Relaxed structures from a DFT study of a 4-layer stack of H-MoTe2 in AbA BcB CbC BcB stacking; sites lettered from the bottom, anions in capitals

They can include metastable forms, forms that only their symmetry keeps from distorting, and reference structures, such as a clean host or a free molecule. Many lattices were held, and may come from another functional.

A free-standing sheet (4 Mo and 8 Te atoms), relaxed in r2SCAN+rVV10:
12
Lattice="3.0624 -1.7681 0 3.0624 1.7681 0 0 0 38" pbc="T T F"
Te 0 0 6.484
Mo 2.042 0 8.28
Te 0 0 10.081
Te 2.042 0 13.65
Mo 4.083 0 15.447
Te 2.042 0 17.248
Te 4.083 0 20.772
Mo 2.042 0 22.571
Te 4.083 0 24.371
Te 2.042 0 27.9
Mo 4.083 0 29.7
Te 2.042 0 31.497

A free-standing sheet (4 Mo and 8 Te atoms), relaxed in rev-vdW-DF2:
12
Lattice="3.0509 -1.7614 0 3.0509 1.7614 0 0 0 39" pbc="T T F"
Te 0 0 7.094
Mo 2.034 0 8.908
Te 0 0 10.728
Te 2.034 0 14.169
Mo 4.068 0 15.985
Te 2.034 0 17.806
Te 4.068 0 21.212
Mo 2.034 0 23.031
Te 4.068 0 24.85
Te 2.034 0 28.254
Mo 4.068 0 30.074
Te 2.034 0 31.889

A free-standing sheet (4 Mo and 8 Te atoms), relaxed in optB86b-vdW:
12
Lattice="3.047 -1.7592 0 3.047 1.7592 0 0 0 39" pbc="T T F"
Te 0 0 7.083
Mo 2.031 0 8.898
Te 0 0 10.719
Te 2.031 0 14.166
Mo 4.063 0 15.983
Te 2.031 0 17.804
Te 4.063 0 21.215
Mo 2.031 0 23.034
Te 4.063 0 24.854
Te 2.031 0 28.262
Mo 4.063 0 30.083
Te 2.031 0 31.898

A free-standing sheet (4 Mo and 8 Te atoms), relaxed in LDA:
12
Lattice="3.0005 -1.7324 0 3.0005 1.7324 0 0 0 39" pbc="T T F"
Te 0 0 7.32
Mo 2 0 9.119
Te 0 0 10.924
Te 2 0 14.26
Mo 4.001 0 16.061
Te 2 0 17.867
Te 4.001 0 21.158
Mo 2 0 22.962
Te 4.001 0 24.766
Te 2 0 28.051
Mo 4.001 0 29.856
Te 2 0 31.656
